Relaxed structures: Fm-3m Cu(111) on Fm-3m Co2MnGa(111)

7 cells of Cu(111) on 3 of Co2MnGa(111), with [12-3] along [1-21]; the film is strained by +3.8% and +3.8% in the plane and −2.5% along its normal. The learned potential PET-MAD placed the film on the substrate, for up to three pairs of terminations. DFT then relaxed up to 6 Å on each side of the interface, with the rest of the substrate held and the rest of the film rigid, and the same atoms of each slab alone.

The interface (Co24Cu42Ga12Mn12), relaxed in r2SCAN+rVV10:
90
Lattice="0 6.9319 0 -6.0032 -3.466 0 0 0 38.4" pbc="T T F"
Ga -4.002 -2.311 7.355
Ga -2.001 1.155 7.355
Ga 0 4.621 7.355
Co -2.001 -1.155 8.172
Co -4.002 2.311 8.172
Co 0 2.311 8.172
Mn -4.002 0 8.989
Mn 0 0 8.989
Mn -2.001 3.466 8.989
Co -4.002 -2.311 9.806
Co -2.001 1.155 9.806
Co 0 4.621 9.806
Ga -2.001 -1.155 10.623
Ga -4.002 2.311 10.623
Ga 0 2.311 10.623
Co -4.002 0 11.44
Co 0 0 11.44
Co -2.001 3.466 11.44
Mn -4.002 -2.311 12.257
Mn -2.001 1.155 12.257
Mn 0 4.621 12.257
Co -2.001 -1.155 13.073
Co -4.002 2.311 13.073
Co 0 2.311 13.073
Ga -4.002 0 13.89
Ga 0 0 13.89
Ga -2.001 3.466 13.89
Co -6.002 1.155 14.711
Co -2 1.154 14.717
Co -4 4.62 14.694
Mn -5.999 -1.157 15.535
Mn -4 2.309 15.537
Mn -1.998 5.774 15.537
Co -3.997 0.007 16.335
Co -1.987 3.458 16.334
Co -0.006 6.924 16.334
Ga -3.996 4.62 17.112
Ga -5.999 1.153 17.173
Ga -2.001 1.154 17.194
Co -5.988 -1.157 18.025
Co -4.01 2.323 18.031
Co -1.997 5.763 18.03
Mn -3.983 0.009 18.761
Mn -0.015 0.013 18.755
Mn -1.995 3.442 18.759
Co -3.996 4.623 19.545
Co -1.999 1.155 19.776
Co -5.997 1.159 19.887
Cu -5.966 -1.268 20.525
Cu -2.104 -1.131 20.52
Cu -3.917 2.398 20.531
Cu -4.118 0.121 21.241
Cu -1.83 3.51 21.247
Cu -0.04 6.772 21.245
Cu -3.992 -2.303 21.844
Cu -1.995 1.154 22.327
Cu -4.684 1.831 22.968
Cu -0.079 3.135 22.971
Cu -1.258 5.435 22.965
Cu -5.73 -2.719 23.384
Cu -3.498 -0.592 23.387
Cu -2.785 3.318 23.383
Cu -1.068 0.051 25.134
Cu -3.457 0.908 25.142
Cu -1.514 2.552 25.147
Cu -0.012 4.637 25.055
Cu -5.054 -1.231 25.174
Cu -4.414 3.198 25.174
Cu -2.568 4.999 25.171
Cu -4.007 -2.297 27.151
Cu -2.292 -0.316 27.151
Cu -4.864 0.179 27.151
Cu -0.576 1.664 27.151
Cu -3.149 2.16 27.151
Cu -5.722 2.655 27.151
Cu -1.434 4.14 27.151
Cu -5.439 -2.797 29.138
Cu -3.724 -0.816 29.138
Cu -2.009 1.164 29.138
Cu -4.582 1.66 29.138
Cu -0.294 3.145 29.138
Cu -2.866 3.64 29.138
Cu -1.151 5.621 29.138
Cu -5.153 -1.31 31.108
Cu -0.865 0.175 31.108
Cu -3.438 0.67 31.108
Cu -1.723 2.651 31.108
Cu -4.295 3.146 31.108
Cu -0.007 4.631 31.108
Cu -2.58 5.126 31.108

The strained slab of Fm-3m Cu(111) alone (Cu42), relaxed in r2SCAN+rVV10:
42
Lattice="0 6.9319 0 -6.0032 -3.466 0 0 0 23.04" pbc="T T F"
Cu -4.005 -2.297 6.572
Cu -2.29 -0.317 6.572
Cu -4.863 0.179 6.572
Cu -0.575 1.664 6.572
Cu -3.147 2.159 6.572
Cu -5.72 2.654 6.572
Cu -1.432 4.14 6.572
Cu -5.435 -2.793 8.542
Cu -3.72 -0.812 8.542
Cu -2.005 1.168 8.542
Cu -4.577 1.663 8.542
Cu -0.289 3.149 8.542
Cu -2.862 3.644 8.542
Cu -1.147 5.625 8.542
Cu -5.15 -1.308 10.526
Cu -0.862 0.177 10.526
Cu -3.435 0.673 10.526
Cu -1.72 2.653 10.526
Cu -4.293 3.148 10.526
Cu -0.004 4.634 10.526
Cu -2.577 5.129 10.526
Cu -4.007 -2.299 12.511
Cu -2.292 -0.318 12.511
Cu -4.864 0.177 12.511
Cu -0.576 1.662 12.511
Cu -3.149 2.157 12.511
Cu -5.722 2.653 12.511
Cu -1.434 4.138 12.511
Cu -5.439 -2.799 14.498
Cu -3.724 -0.818 14.498
Cu -2.009 1.162 14.498
Cu -4.582 1.657 14.498
Cu -0.294 3.143 14.498
Cu -2.867 3.638 14.498
Cu -1.151 5.619 14.498
Cu -5.153 -1.313 16.468
Cu -0.865 0.173 16.468
Cu -3.438 0.668 16.468
Cu -1.723 2.649 16.468
Cu -4.295 3.144 16.468
Cu -0.007 4.629 16.468
Cu -2.58 5.124 16.468

The interface (Co24Cu42Ga12Mn12), relaxed in r2SCAN+rVV10:
90
Lattice="0 6.9319 0 -6.0032 -3.466 0 0 0 38.4" pbc="T T F"
Co -4.002 -2.311 7.188
Co -2.001 1.155 7.188
Co 0 4.621 7.188
Mn -2.001 -1.155 8.005
Mn -4.002 2.311 8.005
Mn 0 2.311 8.005
Co -4.002 0 8.822
Co 0 0 8.822
Co -2.001 3.466 8.822
Ga -4.002 -2.311 9.639
Ga -2.001 1.155 9.639
Ga 0 4.621 9.639
Co -2.001 -1.155 10.456
Co -4.002 2.311 10.456
Co 0 2.311 10.456
Mn -4.002 0 11.273
Mn 0 0 11.273
Mn -2.001 3.466 11.273
Co -4.002 -2.311 12.089
Co -2.001 1.155 12.089
Co 0 4.621 12.089
Ga -2.001 -1.155 12.906
Ga -4.002 2.311 12.906
Ga 0 2.311 12.906
Co -4.002 0 13.723
Co 0 0 13.723
Co -2.001 3.466 13.723
Mn -4.002 -2.307 14.533
Mn -1.995 1.155 14.529
Mn -0.001 4.619 14.527
Co -3.996 2.309 15.342
Co -6.002 -1.152 15.365
Co -1.998 5.777 15.369
Ga -3.996 0.002 16.189
Ga -5.995 3.465 16.179
Ga -2.004 3.466 16.191
Co -4.005 -2.301 16.976
Co -1.985 1.152 16.965
Co -0.003 4.617 16.957
Mn -5.998 -1.146 17.849
Mn -3.991 2.309 17.755
Mn -2 5.775 17.82
Co -5.957 3.353 18.729
Co -3.917 0.092 18.779
Co -2.12 3.491 18.793
Ga -4.122 -2.196 19.316
Ga -1.818 1.18 19.292
Ga -0.055 4.491 19.286
Cu -1.88 5.793 20.65
Cu -4.47 -0.557 21.136
Cu -0.05 0.81 21.083
Cu -1.029 3.175 21.101
Cu -5.189 1.945 21.21
Cu -3.414 3.732 21.263
Cu -2.789 1.278 21.35
Cu -3.223 -1.572 23.087
Cu -5.833 -1.17 23.136
Cu -1.474 0.275 23.113
Cu -0.728 4.778 23.053
Cu -4.189 0.832 23.226
Cu -2.361 2.787 23.226
Cu -4.931 3.343 23.184
Cu -4.659 -2.11 25.14
Cu -2.954 -0.143 25.136
Cu -5.583 0.331 25.15
Cu -2.112 4.323 25.131
Cu -0.38 6.26 25.131
Cu -1.232 1.79 25.154
Cu -3.82 2.325 25.173
Cu -4.388 -0.647 27.141
Cu -0.1 0.838 27.141
Cu -2.673 1.333 27.141
Cu -5.245 1.829 27.141
Cu -0.957 3.314 27.141
Cu -3.53 3.809 27.141
Cu -1.815 5.79 27.141
Cu -3.248 -1.642 29.128
Cu -5.82 -1.147 29.128
Cu -1.532 0.338 29.128
Cu -4.105 0.833 29.128
Cu -2.39 2.814 29.128
Cu -4.963 3.309 29.128
Cu -0.675 4.795 29.128
Cu -4.676 -2.137 31.098
Cu -2.961 -0.156 31.098
Cu -5.534 0.339 31.098
Cu -1.246 1.825 31.098
Cu -3.819 2.32 31.098
Cu -2.104 4.3 31.098
Cu -0.389 6.281 31.098
